Relaxed point defects in TiSnBa2O6 (Fm-3m)

Each is one defect in a periodic cell, named by the atoms that it adds and removes. Nearby atoms may have rearranged, and its site needn't be the most stable one. Unless it was free, the lattice is the bulk crystal's, which may come from another functional.

Ti in place of one Ba atom (Ba11O36Sn6Ti7, charge +1, atomic moments summing to 0.9 μB), loosely relaxed in r2SCAN:
60
Lattice="8.1241 4.062 -4.062 4.062 -8.1241 -4.062 -4.062 -4.062 -8.1241" pbc="T T T"
Ba 6.1 -6.101 -14.178
Ti 4.006 -8.16 -12.158
O 2.091 -8.091 -12.236
O 6.061 -8.109 -12.235
O 4.055 -6.12 -12.206
O 8.11 -6.023 -12.17
Sn 4.051 -4.059 -12.175
O 6.12 -4.05 -12.206
O 4.085 -1.937 -12.172
O 4.098 -8.089 -10.236
Ba 2.038 -6.123 -10.173
Ba 6.078 -6.084 -10.166
O 8.138 -4.056 -10.182
O -0.03 -4.047 -10.212
Ba 6.108 -2.183 -10.177
Ba 2.021 -2.019 -10.161
O 4.256 0.154 -10.18
O -0.042 -8.082 -10.104
O 4.039 -4.056 -10.093
O 6.106 0.155 -8.323
Ti 0.055 -8.178 -8.186
Sn 4.041 -8.148 -8.179
Sn 0.04 -4.04 -8.174
O 0.033 -1.966 -8.169
O 8.097 -1.929 -8.159
O 1.977 -8.076 -8.092
O -0.024 -6.086 -8.112
O 4.05 -6.053 -8.117
O 8.127 -6.139 -8.13
Ti 4.065 -4.075 -8.108
O 6.032 -4.065 -8.12
Sn 8.113 -4.057 -8.124
O 2.079 -4.046 -8.089
O 10.223 -4.049 -8.095
O 4.086 -2.056 -8.141
Sn 4.02 0.004 -8.093
O -2.053 -3.895 -7.943
O 8.076 0.02 -6.165
Ba 2.007 -6.079 -6.129
Ba 6.098 -6.076 -6.096
O 4.056 -4.057 -6.131
O 8.128 -4.036 -6.082
O -0.191 -3.894 -6.082
Ti -2.03 -3.116 -6.096
Ba 2.023 -2.016 -6.093
Ba 6.085 -2.043 -6.078
O 4.097 0.007 -6.053
Ba 6.067 2.044 -6.122
O 4.09 -8.115 -6.04
Ti 3.983 -8.09 -4.158
O 4.017 -6.135 -4.091
O 1.963 -4.048 -4.089
O 4.059 -1.989 -4.056
O 2.073 0.002 -4.082
Ti 4.055 0.005 -4.069
O 6.044 0.023 -4.063
Sn 4.099 -4.083 -4.043
Ti 0.081 -4.037 -3.984
O 0.012 -2.072 -4.037
Ba 2.059 -2.013 -2.024

Sn in place of one O atom (Ba12O35Sn7Ti6, charge +2), loosely relaxed in r2SCAN:
60
Lattice="8.1241 4.062 -4.062 4.062 -8.1241 -4.062 -4.062 -4.062 -8.1241" pbc="T T T"
Ba 6.068 -6.047 -14.156
O 6.085 -8.142 -12.259
O 2.071 -8.146 -12.17
Ti 4.069 -8.119 -12.224
O 4.078 -6.141 -12.193
O 8.163 -6.072 -12.206
O 6.184 -4.079 -12.152
Sn 4.11 -4.046 -12.171
O 4.279 -1.935 -12.208
O 4.275 0.025 -10.261
O 4.105 -8.108 -10.241
Ba 2.056 -6.077 -10.201
Ba 6.119 -6.142 -10.194
O -0.029 -4.069 -10.182
O 8.183 -4.104 -10.166
Ba 2.074 -9.991 -10.06
O -0.011 -8.131 -10.132
O 4.104 -4.071 -10.098
Ba 2.092 -2.062 -10.126
Ba 6.201 -2.343 -9.845
O 1.992 -8.12 -8.188
Sn 4.072 -8.101 -8.206
Ti 0.008 -8.118 -8.14
O 0.058 -6.185 -8.143
O 8.07 -6.177 -8.104
O 4.059 -6.035 -8.14
Sn 0.133 -4.062 -8.126
O 2.125 -4.06 -8.127
Ti 4.064 -4.099 -8.09
O 6.047 -4.135 -8.052
Sn 8.087 -4.118 -8.069
O 4.104 -2.089 -8.119
O -0.027 -2.005 -8.118
O 8.185 -2.023 -8.085
Sn 4.109 -0.017 -8.145
O 6.183 -0.036 -8.113
O 10.04 -4.278 -7.919
Sn -2.498 -4.444 -7.747
O 3.876 -8.038 -6.177
Ba 1.898 -5.97 -6.216
O 4.06 -4.047 -6.154
Ba 6.105 -6.052 -6.136
Ba 2.058 -1.986 -6.109
O 8.16 0.018 -6.117
Ba 6.071 1.971 -6.138
O 8.073 -4.084 -6.009
O 0.06 -4.042 -6.003
Ba 6.119 -1.992 -6.047
O 4.08 0.007 -6.048
Ti 3.509 -7.73 -4.452
O 3.88 -6.005 -4.147
Ti 0.009 -4.049 -4.069
O 1.993 -4 -4.067
Sn 4.071 -3.978 -4.088
O -0.012 -2.057 -4.055
O 4.106 -1.944 -4.079
Ti 4.072 0.039 -4.07
O 2.07 -0.018 -4.041
O 6.085 0.072 -4.046
Ba 2.072 -2.128 -2.195

Sn in place of one O atom (Ba12O35Sn7Ti6, charge +4), loosely relaxed in r2SCAN:
60
Lattice="8.1241 4.062 -4.062 4.062 -8.1241 -4.062 -4.062 -4.062 -8.1241" pbc="T T T"
Ba 6.027 -6.049 -14.168
O 2.107 -8.154 -12.19
Ti 4.076 -8.075 -12.185
O 6.081 -8.094 -12.217
O 4.059 -6.136 -12.188
O 8.151 -6.048 -12.207
Ti 8.081 -4.166 -12.18
Sn 4.089 -4.079 -12.164
O 6.155 -4.083 -12.208
O 4.319 -1.955 -12.18
O 4.131 -0.001 -10.3
O 4.077 -8.101 -10.2
Ba 2.05 -6.104 -10.18
Ba 6.082 -6.138 -10.151
O 8.101 -4.069 -10.196
Ba 2.085 -2.024 -10.156
Ba 2.064 -10.069 -10.116
O 0.006 -8.119 -10.124
O -0.056 -4.059 -10.127
O 4.11 -4.077 -10.089
Ba 6.083 -2.275 -9.756
Sn -2.117 -4.903 -8.161
Sn 4.062 -8.117 -8.116
O 1.954 -8.042 -8.1
O 4.104 -6.068 -8.077
O 8.131 -6.149 -8.102
O -0.363 -5.984 -8.122
O 2.208 -4.141 -8.114
Ti 4.11 -4.137 -8.059
Sn 8.071 -4.1 -8.085
O 10.091 -4.082 -8.139
Sn 0.303 -3.901 -8.126
Ti 11.827 -3.828 -8.123
O 4.057 -2.08 -8.094
O 8.13 -1.995 -8.111
O 0.042 -1.942 -8.117
Sn 4.061 -0.014 -8.133
O 6.132 -0.017 -8.147
Ti 8.059 -0.035 -8.142
O 6.051 -4.115 -8.044
O 8.122 0.011 -6.162
Ba 1.952 -6.065 -6.14
Ba 6.138 -6.061 -6.112
O -0.09 -4.072 -6.116
O 4.09 -4.085 -6.138
Ba 2.084 -1.959 -6.094
Ba 6.093 2.001 -6.121
O 8.156 -4.056 -6.038
Ba 6.097 -2.006 -6.037
O 4.092 0.033 -6.032
O 4.136 -8.147 -5.945
O 1.988 -4.095 -4.172
O 4.026 -6.113 -4.075
Sn 4.113 -4.042 -4.096
O -0.043 -2.072 -4.094
O 4.125 -1.97 -4.089
Ti 4.078 0.038 -4.09
O 2.099 -0.027 -4.047
O 6.09 0.083 -4.027
Ba 2.049 -2.28 -2.48

Sn in place of one O atom (Ba12O35Sn7Ti6, charge -2), loosely relaxed in r2SCAN:
60
Lattice="8.1241 4.062 -4.062 4.062 -8.1241 -4.062 -4.062 -4.062 -8.1241" pbc="T T T"
Ba 6.06 -6.065 -14.19
O 2.076 -8.185 -12.165
Ti 4.1 -8.152 -12.183
O 4.06 -6.108 -12.173
O 8.118 -6.043 -12.183
Sn 4.048 -4.047 -12.203
O 6.127 -3.99 -12.196
O 3.774 -2.049 -12.178
O 6.043 -8.024 -12.116
O 0.251 -4.084 -10.317
O 4.069 -8.101 -10.162
Ba 2.083 -6.145 -10.206
Ba 6.095 -6.113 -10.186
O 8.064 -4.072 -10.198
Ba 2.035 -2.01 -10.176
O 0.005 -8.132 -10.115
O 4.08 -4.072 -10.108
O 3.78 -0.009 -10.139
Ba 2.032 -10.025 -10.026
Ba 6.072 -2.141 -10.047
O 6.127 0.01 -8.196
O 1.993 -8.16 -8.135
Ti 0.012 -8.083 -8.117
Sn 4.06 -8.122 -8.089
O 0.24 -6.239 -8.144
O 8.086 -6.148 -8.143
O 4.098 -6.043 -8.128
Sn -2.053 -4.072 -8.127
Sn 0.326 -4.065 -8.119
O 2.242 -4.064 -8.12
Ti 4.125 -4.063 -8.124
O 6.042 -4.065 -8.125
Sn 8.055 -4.063 -8.125
O 10.005 -4.058 -8.122
Ti 11.903 -4.068 -8.119
O 4.082 -2.079 -8.117
O 8.062 -1.989 -8.116
O 0.248 -1.871 -8.102
Sn 4.048 0.016 -8.14
Ba 6.098 -5.982 -6.204
O 3.798 -8.125 -6.091
Ba 2.031 -6.121 -6.065
O 4.1 -4.059 -6.145
Ba 6.094 -2.002 -6.075
O 4.059 -0.014 -6.081
O 8.12 -0.005 -6.145
Ba 6.059 2.002 -6.123
O 8.083 -4.044 -6.039
Ba 2.084 -1.98 -6.041
O 0.236 -4.042 -5.95
O 6.044 -0.075 -4.166
O 3.804 -6.097 -4.061
Ti 0.011 -4.072 -4.104
Sn 4.061 -4.098 -4.066
O 0.007 -2.072 -4.056
O 4.067 -2.027 -4.086
O 1.993 -4.057 -4.034
O 2.075 -0.021 -4
Ti 4.101 -0.004 -4.033
Ba 2.033 -2.167 -2.168

Sn in place of one O atom (Ba12O35Sn7Ti6, charge +3, atomic moments summing to 0.9 μB), loosely relaxed in r2SCAN:
60
Lattice="8.1241 4.062 -4.062 4.062 -8.1241 -4.062 -4.062 -4.062 -8.1241" pbc="T T T"
Ti 7.629 -7.858 -15.889
Ba 5.977 -6.009 -14.086
O 2.122 -8.185 -12.202
Ti 4.082 -8.118 -12.16
O 4.056 -6.14 -12.163
O 8.128 -6.042 -12.155
Ti 8.128 -4.073 -12.151
Sn 4.077 -4.035 -12.166
O 6.147 -4.034 -12.231
O 4.253 -1.848 -12.153
O 6.039 -8.134 -12.15
O 4.074 -8.146 -10.199
Ba 2.074 -6.127 -10.166
Ba 6.084 -6.104 -10.153
O -0.004 -4.088 -10.187
O 8.068 -4.053 -10.21
Ba 2.068 -10.085 -10.077
O 0.065 -8.174 -10.134
O 4.101 -4.038 -10.105
Ba 1.996 -2.072 -10.105
O 3.957 0.054 -10.088
Ba 6.109 -2.129 -10.006
Sn -2.417 -4.52 -8.64
O 10.019 -4.151 -8.247
O 6.132 -0.009 -8.151
Ti 8.055 -0.043 -8.169
O 2.036 -8.143 -8.057
Sn 4.116 -8.137 -8.118
O 0.013 -6.146 -8.137
O 4.116 -6.066 -8.118
O 8.08 -6.145 -8.108
Sn 0.21 -4.081 -8.117
O 2.175 -4.087 -8.117
Ti 4.097 -4.063 -8.116
Sn 8.041 -4.061 -8.119
O 6.034 -4.042 -8.111
O 4.072 -2.071 -8.109
O -0.007 -2.046 -8.126
O 8.117 -1.984 -8.114
Sn 4.045 0.005 -8.032
Ba 6.162 -5.933 -6.193
O 4.111 -4.099 -6.153
Ba 2.033 -6.098 -6.135
O -0.048 -4.102 -6.08
Ba 2.064 -2.029 -6.094
O 8.116 0.014 -6.142
Ba 6.107 2.017 -6.103
O 4.275 -8.129 -5.971
O 8.166 -4.052 -6.046
Ba 6.106 -1.997 -6.048
O 4.1 0.011 -6.004
O 2.021 -4.152 -4.163
Sn 4.14 -4.071 -4.106
O 0.023 -2.106 -4.082
O 4.149 -2.004 -4.098
O 4.005 -6.127 -4.009
O 2.12 -0.064 -4.049
Ti 4.065 0.025 -4.049
O 6.092 0.092 -4.026
Ba 2.152 -2.435 -2.427

Sn in place of one O atom (Ba12O35Sn7Ti6, charge +1, atomic moments summing to 0.8 μB), loosely relaxed in r2SCAN:
60
Lattice="8.1241 4.062 -4.062 4.062 -8.1241 -4.062 -4.062 -4.062 -8.1241" pbc="T T T"
Ba 6.075 -6.052 -14.166
O 4.171 -1.958 -12.259
O 2.065 -8.155 -12.174
Ti 4.088 -8.126 -12.223
O 6.079 -8.1 -12.234
O 4.074 -6.118 -12.192
O 8.167 -6.052 -12.188
O 6.179 -4.061 -12.157
Sn 4.1 -4.037 -12.187
O 0.073 -4.069 -10.262
O 4.095 -8.096 -10.228
Ba 2.062 -6.086 -10.205
Ba 6.112 -6.137 -10.194
O 8.179 -4.108 -10.159
O 4.157 0.076 -10.228
Ba 2.067 -10.002 -10.066
O -0.008 -8.137 -10.132
O 4.094 -4.069 -10.094
Ba 2.117 -2.038 -10.149
Ba 6.209 -2.389 -9.803
O 1.999 -8.13 -8.185
Sn 4.067 -8.101 -8.194
O 0.078 -6.203 -8.155
Sn 0.121 -4.022 -8.167
Sn 4.099 -0.001 -8.151
Ti 0.004 -8.11 -8.139
O 8.072 -6.175 -8.118
O 4.043 -6.038 -8.132
O 2.116 -4.059 -8.13
Ti 4.052 -4.102 -8.085
Sn 8.072 -4.122 -8.066
O 4.093 -2.093 -8.119
O 8.181 -2.028 -8.081
O 0.072 -1.926 -8.12
O 6.179 -0.032 -8.131
O 6.033 -4.179 -8.007
O 10.031 -4.252 -7.943
Sn -2.444 -4.49 -7.691
O 3.894 -8.034 -6.161
Ba 1.894 -5.987 -6.202
O 4.041 -4.055 -6.15
Ba 6.106 -6.069 -6.119
Ba 2.062 -1.983 -6.102
Ba 6.112 -1.993 -6.052
O 4.076 0.004 -6.07
O 8.164 0.002 -6.136
Ba 6.075 1.979 -6.136
O 8.074 -4.069 -6.013
O 0.084 -4.03 -5.985
Ti 3.548 -7.774 -4.412
O 3.893 -6.025 -4.154
Ti 0.005 -4.049 -4.079
O 2 -4.003 -4.056
Sn 4.067 -3.993 -4.087
O -0.009 -2.055 -4.05
O 4.097 -1.959 -4.092
Ti 4.089 0.036 -4.063
O 6.08 0.05 -4.087
O 2.065 -0.014 -4.033
Ba 2.066 -2.119 -2.185

Sn in place of one O atom (Ba12O35Sn7Ti6, charge -1, atomic moments summing to 0.7 μB), loosely relaxed in r2SCAN:
60
Lattice="8.1241 4.062 -4.062 4.062 -8.1241 -4.062 -4.062 -4.062 -8.1241" pbc="T T T"
Ba 6.051 -6.058 -14.176
O 2.079 -8.19 -12.163
Ti 4.095 -8.156 -12.185
O 4.056 -6.109 -12.177
O 8.115 -6.043 -12.185
Sn 4.051 -4.043 -12.201
O 6.13 -3.988 -12.199
O 3.855 -2.002 -12.195
O 6.037 -8.042 -12.131
O 0.241 -4.088 -10.306
O 4.071 -8.11 -10.166
Ba 2.085 -6.146 -10.207
Ba 6.09 -6.119 -10.187
O 8.07 -4.07 -10.2
Ba 2.032 -2.017 -10.168
O 3.786 0.006 -10.157
O 0.007 -8.138 -10.113
O 4.08 -4.06 -10.113
Ba 2.033 -10.03 -10.019
Ba 6.074 -2.145 -10.033
O 6.13 0.012 -8.201
O 1.99 -8.159 -8.143
Ti 0.004 -8.086 -8.117
Sn 4.061 -8.124 -8.092
O 0.209 -6.225 -8.144
O 8.088 -6.145 -8.141
O 4.097 -6.044 -8.127
Sn -2.068 -4.069 -8.126
Sn 0.333 -4.066 -8.118
O 2.246 -4.065 -8.121
Ti 4.124 -4.064 -8.123
O 6.034 -4.062 -8.126
Sn 8.038 -4.062 -8.125
O 9.993 -4.058 -8.125
Ti 11.841 -4.067 -8.122
O 4.081 -2.078 -8.12
O 8.069 -1.987 -8.114
O 0.215 -1.891 -8.102
Sn 4.044 0.013 -8.141
Ba 6.1 -5.977 -6.223
O 3.8 -8.141 -6.079
Ba 2.03 -6.112 -6.078
O 4.099 -4.069 -6.141
Ba 6.092 -1.998 -6.068
O 4.058 -0.012 -6.078
O 8.119 0.004 -6.143
Ba 6.049 1.992 -6.135
O 0.234 -4.042 -5.952
O 8.086 -4.048 -6.041
Ba 2.086 -1.98 -6.04
O 6.051 -0.032 -4.155
Ti 0.006 -4.072 -4.101
Sn 4.07 -4.1 -4.064
O 0.01 -2.077 -4.054
O 4.078 -2.021 -4.08
O 3.879 -6.136 -4.048
O 2.008 -4.073 -4.022
O 2.077 -0.023 -3.993
Ti 4.099 -0.001 -4.031
Ba 2.033 -2.166 -2.172

Sn in place of one Ba atom (Ba11O36Sn7Ti6, charge +2), loosely relaxed in r2SCAN:
60
Lattice="8.1241 4.062 -4.062 4.062 -8.1241 -4.062 -4.062 -4.062 -8.1241" pbc="T T T"
Ba 6.084 -6.106 -14.188
O 8.471 -6.119 -12.673
O 4.065 -1.994 -12.29
Ti 4.006 -8.144 -12.156
O 6.074 -8.067 -12.207
O 2.112 -8.032 -12.223
O 4.076 -6.124 -12.17
Sn 4.064 -4.094 -12.182
O 6.16 -4.112 -12.208
O 0.323 -10.177 -11.724
O 4.08 -8.144 -10.227
Ba 2.058 -6.073 -10.169
O 8.132 -4.173 -10.238
O -0.02 -4.087 -10.193
Ba 6.104 -2.182 -10.157
Ba 2.005 -2.035 -10.152
O 4.162 -0.164 -10.189
O -0.037 -7.898 -10.092
Ba 6.068 -6.096 -10.145
O 4.033 -4.017 -10.092
O 0.024 -1.93 -8.253
O 8.107 -1.937 -8.266
O 6.099 0.04 -8.286
Sn 4.042 -8.138 -8.174
Ti 0.071 -8.024 -8.201
O 4.055 -6.05 -8.157
O 1.985 -8.032 -8.092
O 8.152 -6.13 -8.097
Ti 4.059 -4.09 -8.097
O 6.027 -4.072 -8.124
Sn 8.117 -4.059 -8.146
Sn -0.013 -3.994 -8.138
O 10.252 -3.991 -8.129
Sn 4.016 -0.08 -8.081
O -0.02 -6.087 -8.006
O 2.036 -4.058 -8.036
O -2.101 -4 -8.001
O 4.051 -2.125 -8.033
Ti 8.16 0.032 -8.048
O 8.08 -0.05 -6.179
Ba 6.044 2.016 -6.162
Ba 2.03 -6.079 -6.122
Ba 6.114 -6.066 -6.097
O 4.067 -4.181 -6.072
O 8.143 -3.983 -6.103
O -0.381 -3.629 -6.096
Sn -2.403 -2.84 -6.124
Ba 6.088 -2.058 -6.085
Ba 2.002 -2.014 -6.072
O 4.075 0.089 -6.063
O 4.072 -8.011 -6.017
Ti 8.049 3.93 -4.177
O 1.97 -4.099 -4.113
O 4.049 -1.96 -4.114
O 2.071 0.021 -4.064
Ti 4.061 0.013 -4.058
O 6.052 0.019 -4.073
Sn 4.121 -4.049 -4.009
O 0.029 -2.063 -3.924
Ba 2.057 -1.993 -2.052

Sn in place of one Ba atom (Ba11O36Sn7Ti6, charge +1, atomic moments summing to 0.8 μB), loosely relaxed in r2SCAN:
60
Lattice="8.1241 4.062 -4.062 4.062 -8.1241 -4.062 -4.062 -4.062 -8.1241" pbc="T T T"
Ba 6.062 -6.097 -14.19
O 8.181 -6.052 -12.334
Ti 4.015 -8.158 -12.155
O 2.099 -8.065 -12.238
O 6.048 -8.116 -12.199
O 4.065 -6.13 -12.192
Sn 4.053 -4.077 -12.195
O 6.129 -4.057 -12.218
O 4.068 -1.954 -12.221
O 4.089 -8.103 -10.229
Ba 2.046 -6.1 -10.165
Ba 6.082 -6.083 -10.172
O -0.037 -4.068 -10.189
O 8.121 -4.106 -10.208
Ba 6.112 -2.134 -10.159
O 4.119 0.014 -10.186
O -0.015 -8.014 -10.098
O 4.058 -4.034 -10.108
Ba 2.008 -2.037 -10.145
O 6.092 0.149 -8.368
Ti 0.045 -8.123 -8.185
Sn 4.045 -8.142 -8.178
Ti 12.088 -4.126 -8.224
O 0.018 -1.968 -8.176
O 8.089 -1.952 -8.176
O 1.987 -8.075 -8.077
O -0.006 -6.111 -8.078
O 4.057 -6.052 -8.138
O 8.146 -6.135 -8.115
O 2.087 -4.054 -8.116
Ti 4.066 -4.083 -8.121
O 6.032 -4.075 -8.118
Sn 8.104 -4.059 -8.137
Sn 0.027 -4.041 -8.122
O 10.225 -4.017 -8.146
O 4.084 -2.084 -8.095
Sn 4.01 -0.03 -8.091
O -2.056 -3.968 -7.923
Sn -2.349 -2.697 -6.177
O 8.051 -0.006 -6.175
Ba 6.057 2.018 -6.161
Ba 2.009 -6.073 -6.127
Ba 6.111 -6.075 -6.097
O 4.051 -4.118 -6.109
O 8.144 -4.037 -6.086
O -0.043 -3.941 -6.052
Ba 2.026 -2.022 -6.088
Ba 6.092 -2.047 -6.09
O 4.1 0.036 -6.056
O 4.1 -8.057 -6.022
O 1.99 -4.091 -4.058
Ti 0.065 -4.028 -4.059
O 4.055 -1.974 -4.079
O 2.078 0.017 -4.077
Ti 4.057 0.009 -4.054
O 6.045 0.019 -4.051
Sn 4.105 -4.064 -4.033
O 0.061 -2.065 -3.984
O 4.216 -6.134 -3.839
Ba 2.061 -2.025 -2.04

One O vacancy (Ba26O77Sn13Ti13, charge +2), relaxed in r2SCAN:
129
Lattice="12.1861 0 -4.062 4.062 -12.1861 0 0 4.062 -12.1861" pbc="T T T"
O 12.174 -4.067 -14.267
O 8.115 -0.001 -14.261
O 12.203 -8.124 -14.182
Ba 10.15 -6.071 -14.227
Ba 14.192 -6.054 -14.192
Ba 10.152 -2.026 -14.223
O 12.181 0.005 -14.174
Ba 10.134 1.989 -14.19
Sn 8.301 -8.125 -12.187
O 10.275 -8.124 -12.193
Ti 12.239 -8.123 -12.191
O 14.195 -8.123 -12.231
O 4.156 -6.206 -12.186
O 8.015 -6.108 -12.187
O 12.203 -6.137 -12.19
Sn 4.062 -4.079 -12.189
O 6.131 -4.055 -12.185
O 10.08 -4.096 -12.186
Sn 12.169 -4.062 -12.182
O 14.254 -4.058 -12.189
Ti 8.103 -4.027 -12.185
O 8.108 -2.082 -12.183
O 4.056 -1.979 -12.187
O 12.169 -1.986 -12.189
O 2.073 -0.008 -12.186
Ti 4.043 -0.04 -12.186
O 6.027 0.034 -12.183
Sn 8.112 0.005 -12.178
O 10.191 -0.008 -12.187
Ti 12.17 -0.008 -12.174
O 3.955 2.045 -12.188
O 12.178 1.987 -12.196
O 8.144 2.079 -12.189
O 4.163 -8.126 -10.267
O 8.014 -8.127 -10.173
O 12.215 -8.122 -10.215
Ba 14.22 -6.088 -10.154
O 8.117 -4.068 -10.208
Ba 2.018 -2.039 -10.155
O 4.059 0.004 -10.208
O 12.175 0.001 -10.201
Ba 10.158 -6.077 -10.143
Ba 6.097 -6.046 -10.109
O 4.052 -4.067 -10.118
O 12.172 -4.059 -10.103
Ba 6.08 -2.028 -10.147
Ba 10.149 -2.027 -10.147
O 8.121 -0.002 -10.097
Ba 2.038 1.977 -10.107
Ba 6.098 2.015 -10.142
Ba 10.162 2.026 -10.149
O 10.084 -8.125 -8.172
O 12.176 -10.203 -8.125
Sn 4.074 -8.124 -8.137
O 6.138 -8.127 -8.119
Ti 8.107 -8.124 -8.097
Sn 12.172 -8.12 -8.139
O 14.256 -8.125 -8.119
O 8.119 -6.148 -8.131
O 4.056 -6.05 -8.137
O 12.173 -6.042 -8.127
Ti 4.043 -4.057 -8.119
O 6.038 -4.068 -8.133
Sn 8.116 -4.065 -8.126
O 10.193 -4.063 -8.122
Ti 12.176 -4.064 -8.125
O 4.055 -2.079 -8.123
O 12.175 -2.072 -8.111
O 8.12 -1.985 -8.12
O 1.978 0.001 -8.127
Sn 4.058 -0.004 -8.126
O 6.135 -0.001 -8.117
Ti 8.114 -0.005 -8.113
O 10.113 0.002 -8.077
Sn 12.185 0 -8.111
O 4.058 2.077 -8.127
O 8.125 -8.124 -6.151
Ba 6.072 -10.155 -6.094
Ba 10.143 -10.15 -6.099
Ba 14.18 -10.12 -6.125
O 12.17 -8.128 -6.056
Ba 6.083 -6.091 -6.089
Ba 10.156 -6.086 -6.091
Ba 14.207 -6.103 -6.096
O 4.056 -4.064 -6.144
O 12.177 -4.056 -6.132
Ba 10.124 -2.064 -6.122
Ba 2.011 -2.036 -6.098
Ba 6.077 -2.042 -6.098
O 8.103 -0.001 -6.121
O 4.054 -8.126 -6.047
O 8.12 -4.06 -6.047
O 4.05 0 -6.038
O 12.283 0 -5.982
O 8.109 -10.201 -4.059
O 12.174 -10.118 -4.061
O 14.177 -8.161 -4.067
Ti 4.045 -8.115 -4.074
O 6.043 -8.123 -4.061
Sn 8.12 -8.118 -4.062
O 10.197 -8.128 -4.066
Ti 12.174 -8.119 -4.069
O 4.057 -6.141 -4.059
O 12.187 -6.148 -4.064
O 8.13 -6.041 -4.065
O 1.977 -4.059 -4.056
Sn 4.058 -4.064 -4.065
O 6.138 -4.061 -4.062
Ti 8.116 -4.064 -4.066
Sn 12.188 -4.056 -4.061
O 10.117 -4.024 -4.06
O 8.112 -2.07 -4.058
O 4.048 -1.981 -4.058
O 12.281 -1.924 -4.061
O 2.067 0.001 -4.067
Ti 4.025 0 -4.094
Sn 8.042 -0.001 -4.056
O 10.148 -0.002 -4.067
Ti 11.939 -0.002 -4.063
O 4.055 -10.112 -4.05
O 5.991 0.001 -4.015
Ba 6.092 -10.1 -2.08
O 4.055 -8.13 -2.072
Ba 2.031 -2.083 -2.077
O 8.12 -8.126 -1.979
Ba 6.082 -6.091 -2.038
O 4.059 -4.057 -1.981
Ba 6.088 -2.053 -2.039
O 3.935 0.002 -2.013
